Relaxed structures from a DFT study of acetic acid adsorbed on amorphous HfO2 with 6.7 OH per nm²

They can include metastable forms and reference structures, such as a clean host or a free molecule. Learned potentials proposed many of the starting structures, and made any amorphous part.

A slab (C2H18Hf28O65), relaxed in r2SCAN+rVV10 with the first 49 atoms held:
113
Lattice="11.0452 0 0 -0.3012 10.8186 0 0 0 34" pbc="T T F"
H 3.936 6.808 5
O 4.146 7.473 5.655
H 0.503 1.544 6.021
H 2.618 3.776 6.006
O 1.034 0.885 6.479
O 1.971 3.436 6.627
H 6.892 8.544 6.691
O 1.544 9.102 6.869
O 9.528 8.735 7.066
Hf 3.057 7.979 7.209
H 4.377 10.627 7.22
O 2.018 6.307 7.3
O 4.565 9.685 7.311
O 6.901 8.257 7.61
Hf -0.088 9.996 7.559
O 10.165 4.413 7.75
Hf 2.333 1.742 7.914
O 4.261 1.958 7.916
Hf 1.026 4.792 7.981
H 6.879 6.044 7.958
O 9.872 0.572 8.287
O 6.962 5.309 8.578
O 7.571 2.533 8.751
Hf 8.725 8.243 8.782
O 1.72 0.124 8.932
Hf 5.617 9.168 9.042
O 1.548 3.061 9.13
Hf 8.717 4.309 9.109
O 3.958 7.954 9.117
Hf 5.618 2.347 9.356
O 9.403 6.454 9.389
O 10.53 9.066 9.431
O 5.564 0.263 9.567
Hf 8.797 1.012 9.78
O 7.66 9.826 9.836
O 0.983 5.385 9.872
O 5.046 4.194 9.951
O 6.887 7.56 9.973
O 9.74 2.813 10.215
Hf 6.206 5.764 10.69
O 1.466 8.172 10.661
Hf 0.733 10.249 10.7
Hf -0.152 6.857 10.828
Hf 0.517 3.438 10.92
O 7.726 4.499 10.956
O 4.279 2.079 11.061
O 6.846 1.814 11.203
Hf 3.387 7.977 11.179
O 5.192 9.052 11.168
O 9.953 0.153 11.257
O 0.976 1.477 11.329
O 4.174 6.112 11.333
O 2.779 10.164 11.542
Hf 5.189 0.306 11.646
O 10.296 5.037 11.591
Hf 4.026 3.996 11.772
O 9.403 8.084 11.795
Hf 7.381 8.724 11.761
O 2.083 3.872 12.165
O 6.737 6.906 12.479
O 6.684 10.461 12.548
Hf 7.475 3.111 12.62
O 5.776 4.25 12.606
O 0.428 9.899 12.723
O 0.383 6.865 12.924
Hf 10.777 1.064 12.953
O 8.852 1.696 13.247
O -0.087 3.147 13.214
O 3.006 8.104 13.245
O 4.382 0.168 13.501
Hf 10.221 5.142 13.574
Hf 10.16 8.567 13.748
Hf 2.233 10.08 13.739
O 8.283 4.683 13.813
H 5.805 4.863 13.914
O 7.98 8.788 13.86
O 3.197 5.207 14.015
O 1.545 1.218 14.052
O 6.522 1.856 14.064
Hf 1.852 3.31 14.159
Hf 7.916 0.159 14.254
O 3.875 2.855 14.266
Hf 7.417 6.694 14.377
Hf 1.926 6.796 14.379
O 9.685 10.52 14.463
O 9.457 6.821 14.627
O 0.734 5.026 14.829
O 5.888 5.304 14.838
O 0.975 8.611 14.862
Hf 4.899 1.309 15.07
O 6.065 10.588 15.618
H 10.486 0.424 15.682
O 3.055 10.695 15.691
Hf 4.191 4.673 15.786
O 6.613 7.645 15.942
H 5.959 9.646 15.85
O 8.466 1.45 16.12
O 2.379 3.558 16.243
O 2.953 6.457 16.167
O 10.658 1.12 16.432
H 2.425 10.786 16.411
H 6.048 7.13 16.539
O 5.109 2.822 16.57
C 9.541 1.752 16.654
H 1.716 4.117 16.663
H 9.889 3.801 16.972
H 3.161 6.907 16.989
H 5.926 2.889 17.071
O 4.896 5.543 17.48
C 9.655 2.919 17.578
H 8.71 3.099 18.083
H 5.493 5.117 18.095
H 10.463 2.775 18.292

A slab (C2H18Hf28O65), relaxed in r2SCAN+rVV10 with the first 49 atoms held:
113
Lattice="11.0452 0 0 -0.3012 10.8186 0 0 0 34" pbc="T T F"
H 3.936 6.808 5
O 4.146 7.473 5.655
H 0.503 1.544 6.021
H 2.618 3.776 6.006
O 1.034 0.885 6.479
O 1.971 3.436 6.627
H 6.892 8.544 6.691
O 1.544 9.102 6.869
O 9.528 8.735 7.066
Hf 3.057 7.979 7.209
H 4.377 10.627 7.22
O 2.018 6.307 7.3
O 4.565 9.685 7.311
O 6.901 8.257 7.61
Hf -0.088 9.996 7.559
O 10.165 4.413 7.75
Hf 2.333 1.742 7.914
O 4.261 1.958 7.916
Hf 1.026 4.792 7.981
H 6.879 6.044 7.958
O 9.872 0.572 8.287
O 6.962 5.309 8.578
O 7.571 2.533 8.751
Hf 8.725 8.243 8.782
O 1.72 0.124 8.932
Hf 5.617 9.168 9.042
O 1.548 3.061 9.13
Hf 8.717 4.309 9.109
O 3.958 7.954 9.117
Hf 5.618 2.347 9.356
O 9.403 6.454 9.389
O 10.53 9.066 9.431
O 5.564 0.263 9.567
Hf 8.797 1.012 9.78
O 7.66 9.826 9.836
O 0.983 5.385 9.872
O 5.046 4.194 9.951
O 6.887 7.56 9.973
O 9.74 2.813 10.215
Hf 6.206 5.764 10.69
O 1.466 8.172 10.661
Hf 0.733 10.249 10.7
Hf -0.152 6.857 10.828
Hf 0.517 3.438 10.92
O 7.726 4.499 10.956
O 4.279 2.079 11.061
O 6.846 1.814 11.203
Hf 3.387 7.977 11.179
O 5.192 9.052 11.168
O 9.953 0.153 11.257
O 0.976 1.477 11.329
O 4.174 6.112 11.333
O 2.778 10.164 11.542
Hf 5.19 0.306 11.646
O 10.296 5.038 11.591
Hf 4.026 3.996 11.773
O 9.403 8.084 11.796
Hf 7.382 8.724 11.761
O 2.082 3.873 12.165
O 6.738 6.906 12.479
O 6.685 10.461 12.547
Hf 7.475 3.111 12.619
O 5.777 4.252 12.606
O 0.427 9.899 12.723
O 0.383 6.865 12.924
Hf 10.777 1.064 12.953
O 8.852 1.697 13.246
O -0.087 3.147 13.214
O 3.006 8.103 13.245
O 4.383 0.165 13.501
Hf 10.221 5.143 13.574
Hf 2.233 10.079 13.739
O 8.283 4.683 13.814
Hf 10.16 8.569 13.75
H 5.806 4.863 13.913
O 7.981 8.789 13.861
O 1.547 1.218 14.049
O 3.197 5.207 14.015
O 6.52 1.855 14.058
Hf 1.852 3.309 14.158
Hf 7.916 0.159 14.252
O 3.876 2.856 14.261
Hf 7.418 6.695 14.377
Hf 1.925 6.796 14.379
O 9.684 10.523 14.466
O 9.458 6.821 14.628
O 0.734 5.026 14.83
O 5.889 5.304 14.837
O 0.976 8.611 14.862
Hf 4.899 1.31 15.068
O 6.068 10.592 15.62
H 10.485 0.466 15.676
O 3.057 10.695 15.69
Hf 4.192 4.674 15.786
O 6.614 7.645 15.943
H 5.961 9.65 15.853
O 8.455 1.476 16.108
O 2.383 3.556 16.241
O 2.953 6.457 16.167
O 10.655 1.19 16.396
H 2.429 10.783 16.413
H 6.05 7.13 16.541
C 9.532 1.816 16.611
O 5.109 2.822 16.568
H 1.719 4.112 16.666
H 10.013 3.849 16.866
H 3.161 6.907 16.989
H 5.924 2.886 17.072
C 9.65 3.02 17.485
O 4.896 5.544 17.479
H 8.681 3.295 17.893
H 5.491 5.116 18.096
H 10.379 2.855 18.276

A slab (C2H18Hf28O65), relaxed in r2SCAN+rVV10 with the first 49 atoms held:
113
Lattice="11.0452 0 0 -0.3012 10.8186 0 0 0 34" pbc="T T F"
H 3.936 6.808 5
O 4.146 7.473 5.655
H 0.503 1.544 6.021
H 2.618 3.776 6.006
O 1.034 0.885 6.479
O 1.971 3.436 6.627
H 6.892 8.544 6.691
O 1.544 9.102 6.869
O 9.528 8.735 7.066
Hf 3.057 7.979 7.209
H 4.377 10.627 7.22
O 2.018 6.307 7.3
O 4.565 9.685 7.311
O 6.901 8.257 7.61
Hf -0.088 9.996 7.559
O 10.165 4.413 7.75
Hf 2.333 1.742 7.914
O 4.261 1.958 7.916
Hf 1.026 4.792 7.981
H 6.879 6.044 7.958
O 9.872 0.572 8.287
O 6.962 5.309 8.578
O 7.571 2.533 8.751
Hf 8.725 8.243 8.782
O 1.72 0.124 8.932
Hf 5.617 9.168 9.042
O 1.548 3.061 9.13
Hf 8.717 4.309 9.109
O 3.958 7.954 9.117
Hf 5.618 2.347 9.356
O 9.403 6.454 9.389
O 10.53 9.066 9.431
O 5.564 0.263 9.567
Hf 8.797 1.012 9.78
O 7.66 9.826 9.836
O 0.983 5.385 9.872
O 5.046 4.194 9.951
O 6.887 7.56 9.973
O 9.74 2.813 10.215
Hf 6.206 5.764 10.69
O 1.466 8.172 10.661
Hf 0.733 10.249 10.7
Hf -0.152 6.857 10.828
Hf 0.517 3.438 10.92
O 7.726 4.499 10.956
O 4.279 2.079 11.061
O 6.846 1.814 11.203
Hf 3.387 7.977 11.179
O 5.192 9.052 11.168
O 9.952 0.153 11.257
O 0.975 1.477 11.329
O 4.174 6.112 11.332
O 2.778 10.164 11.542
Hf 5.189 0.306 11.647
O 10.296 5.037 11.59
Hf 4.025 3.996 11.772
O 9.403 8.084 11.796
Hf 7.381 8.724 11.761
O 2.083 3.871 12.165
O 6.738 6.906 12.479
O 6.685 10.461 12.547
Hf 7.474 3.111 12.62
O 5.776 4.251 12.606
O 0.427 9.898 12.723
O 0.383 6.865 12.924
Hf 10.777 1.064 12.953
O 8.852 1.697 13.247
O -0.087 3.147 13.214
O 3.006 8.103 13.245
O 4.383 0.166 13.502
Hf 10.22 5.143 13.574
Hf 10.16 8.569 13.75
Hf 2.233 10.079 13.739
O 8.283 4.683 13.814
H 5.805 4.864 13.913
O 7.98 8.789 13.861
O 1.547 1.218 14.048
O 3.197 5.206 14.015
O 6.52 1.855 14.059
Hf 1.851 3.309 14.16
Hf 7.916 0.159 14.252
O 3.875 2.855 14.268
Hf 7.417 6.694 14.377
Hf 1.926 6.796 14.379
O 9.684 10.522 14.465
O 9.457 6.821 14.627
O 0.733 5.026 14.83
O 5.887 5.305 14.837
O 0.975 8.611 14.862
Hf 4.899 1.309 15.069
O 6.068 10.59 15.62
H 10.487 0.465 15.675
O 3.056 10.694 15.691
Hf 4.191 4.672 15.787
O 6.612 7.646 15.942
H 5.962 9.648 15.852
O 8.456 1.472 16.109
O 2.378 3.56 16.243
O 2.954 6.457 16.167
O 10.657 1.189 16.395
H 2.428 10.784 16.413
H 6.047 7.13 16.538
C 9.533 1.813 16.611
O 5.105 2.82 16.571
H 1.714 4.119 16.661
H 9.949 3.86 16.852
H 3.162 6.907 16.988
H 5.907 2.881 17.094
C 9.648 3.018 17.485
O 4.897 5.542 17.479
H 8.69 3.257 17.937
H 5.498 5.121 18.094
H 10.418 2.879 18.241

A slab (C2H18Hf28O65), relaxed in r2SCAN+rVV10 with the first 49 atoms held:
113
Lattice="11.0452 0 0 -0.3012 10.8186 0 0 0 34" pbc="T T F"
H 3.936 6.808 5
O 4.146 7.473 5.655
H 0.503 1.544 6.021
H 2.618 3.776 6.006
O 1.034 0.885 6.479
O 1.971 3.436 6.627
H 6.892 8.544 6.691
O 1.544 9.102 6.869
O 9.528 8.735 7.066
Hf 3.057 7.979 7.209
H 4.377 10.627 7.22
O 2.018 6.307 7.3
O 4.565 9.685 7.311
O 6.901 8.257 7.61
Hf -0.088 9.996 7.559
O 10.165 4.413 7.75
Hf 2.333 1.742 7.914
O 4.261 1.958 7.916
Hf 1.026 4.792 7.981
H 6.879 6.044 7.958
O 9.872 0.572 8.287
O 6.962 5.309 8.578
O 7.571 2.533 8.751
Hf 8.725 8.243 8.782
O 1.72 0.124 8.932
Hf 5.617 9.168 9.042
O 1.548 3.061 9.13
Hf 8.717 4.309 9.109
O 3.958 7.954 9.117
Hf 5.618 2.347 9.356
O 9.403 6.454 9.389
O 10.53 9.066 9.431
O 5.564 0.263 9.567
Hf 8.797 1.012 9.78
O 7.66 9.826 9.836
O 0.983 5.385 9.872
O 5.046 4.194 9.951
O 6.887 7.56 9.973
O 9.74 2.813 10.215
Hf 6.206 5.764 10.69
O 1.466 8.172 10.661
Hf 0.733 10.249 10.7
Hf -0.152 6.857 10.828
Hf 0.517 3.438 10.92
O 7.726 4.499 10.956
O 4.279 2.079 11.061
O 6.846 1.814 11.203
Hf 3.387 7.977 11.179
O 5.192 9.052 11.168
O 9.953 0.153 11.257
O 0.976 1.477 11.329
O 4.175 6.112 11.333
O 2.779 10.164 11.542
Hf 5.189 0.306 11.646
O 10.296 5.038 11.591
Hf 4.026 3.996 11.773
O 9.403 8.084 11.795
Hf 7.381 8.724 11.761
O 2.083 3.873 12.165
O 6.738 6.906 12.479
O 6.684 10.461 12.548
Hf 7.475 3.111 12.62
O 5.777 4.251 12.606
O 0.428 9.899 12.723
O 0.383 6.865 12.924
Hf 10.777 1.064 12.953
O 8.852 1.696 13.247
O -0.087 3.147 13.213
O 3.006 8.104 13.245
O 4.382 0.167 13.501
Hf 10.221 5.142 13.575
Hf 10.16 8.568 13.749
Hf 2.233 10.079 13.739
O 8.283 4.683 13.813
H 5.806 4.863 13.914
O 7.981 8.788 13.86
O 3.198 5.207 14.015
O 1.545 1.218 14.051
O 6.521 1.856 14.062
Hf 1.852 3.309 14.158
Hf 7.916 0.159 14.253
O 3.875 2.855 14.263
Hf 7.418 6.694 14.377
Hf 1.926 6.796 14.379
O 9.685 10.521 14.464
O 9.458 6.821 14.628
O 0.734 5.026 14.829
O 5.888 5.304 14.837
O 0.975 8.611 14.862
Hf 4.898 1.31 15.069
O 6.065 10.589 15.618
H 10.484 0.433 15.682
O 3.055 10.696 15.691
Hf 4.192 4.674 15.786
O 6.613 7.645 15.943
H 5.959 9.647 15.851
O 8.462 1.456 16.118
O 2.381 3.557 16.242
O 2.954 6.458 16.166
O 10.656 1.135 16.426
H 2.425 10.786 16.411
H 6.05 7.13 16.54
C 9.537 1.766 16.646
O 5.111 2.823 16.568
H 1.718 4.114 16.664
H 9.894 3.816 16.945
H 3.161 6.907 16.989
H 5.933 2.892 17.06
O 4.896 5.544 17.479
C 9.651 2.942 17.559
H 8.703 3.131 18.057
H 5.49 5.114 18.096
H 10.454 2.802 18.279

A slab (H14Hf28O63), relaxed in r2SCAN+rVV10 with the first 49 atoms held:
105
Lattice="11.0452 0 0 -0.3012 10.8186 0 0 0 30" pbc="T T F"
H 3.936 6.808 5
O 4.146 7.473 5.655
H 0.503 1.544 6.021
H 2.618 3.776 6.006
O 1.034 0.885 6.479
O 1.971 3.436 6.627
H 6.892 8.544 6.691
O 1.544 9.102 6.869
O 9.528 8.735 7.066
Hf 3.057 7.979 7.209
H 4.377 10.627 7.22
O 2.018 6.307 7.3
O 4.565 9.685 7.311
O 6.901 8.257 7.61
Hf -0.088 9.996 7.559
O 10.165 4.413 7.75
Hf 2.333 1.742 7.914
O 4.261 1.958 7.916
Hf 1.026 4.792 7.981
H 6.879 6.044 7.958
O 9.872 0.572 8.287
O 6.962 5.309 8.578
O 7.571 2.533 8.751
Hf 8.725 8.243 8.782
O 1.72 0.124 8.932
Hf 5.617 9.168 9.042
O 1.548 3.061 9.13
Hf 8.717 4.309 9.109
O 3.958 7.954 9.117
Hf 5.618 2.347 9.356
O 9.403 6.454 9.389
O 10.53 9.066 9.431
O 5.564 0.263 9.567
Hf 8.797 1.012 9.78
O 7.66 9.826 9.836
O 0.983 5.385 9.872
O 5.046 4.194 9.951
O 6.887 7.56 9.973
O 9.74 2.813 10.215
Hf 6.206 5.764 10.69
O 1.466 8.172 10.661
Hf 0.733 10.249 10.7
Hf -0.152 6.857 10.828
Hf 0.517 3.438 10.92
O 7.726 4.499 10.956
O 4.279 2.079 11.061
O 6.846 1.814 11.203
Hf 3.387 7.977 11.179
O 5.192 9.052 11.168
O 9.957 0.164 11.262
O 0.98 1.477 11.338
O 4.173 6.113 11.328
O 2.797 10.177 11.549
Hf 5.154 0.3 11.635
O 10.297 5.037 11.594
Hf 7.384 8.697 11.744
Hf 4.027 4.004 11.766
O 9.406 8.091 11.79
O 2.09 3.871 12.16
O 6.733 6.885 12.467
O 6.69 10.459 12.488
Hf 7.481 3.125 12.611
O 5.773 4.242 12.609
O 0.45 9.904 12.728
O 0.39 6.871 12.917
Hf 10.79 1.062 12.99
O -0.07 3.154 13.228
O 3.018 8.108 13.241
O 8.86 1.724 13.261
O 4.431 0.151 13.531
Hf 10.225 5.152 13.58
O 8.282 4.697 13.803
Hf 10.157 8.594 13.752
O 7.942 8.763 13.833
Hf 2.248 10.084 13.76
H 5.8 4.862 13.928
O 3.203 5.199 14.015
Hf 7.913 0.128 14.141
O 1.574 1.224 14.069
O 6.563 1.864 14.092
Hf 1.863 3.327 14.162
O 3.904 2.858 14.302
Hf 7.419 6.693 14.376
Hf 1.929 6.801 14.375
O 9.63 10.519 14.393
O 9.459 6.838 14.618
O 0.747 5.048 14.819
O 5.882 5.306 14.846
O 0.994 8.619 14.859
Hf 4.931 1.324 15.087
O 3.118 10.674 15.709
O 6.247 10.7 15.71
Hf 4.188 4.672 15.803
O 6.634 7.647 15.951
H 6.154 9.771 15.999
O 2.351 3.585 16.247
O 2.958 6.455 16.169
H 6.044 7.145 16.533
H 2.518 10.721 16.458
O 5.047 2.802 16.612
H 1.681 4.157 16.637
H 3.163 6.916 16.986
H 5.439 2.805 17.487
O 4.909 5.533 17.491
H 5.654 5.204 17.996
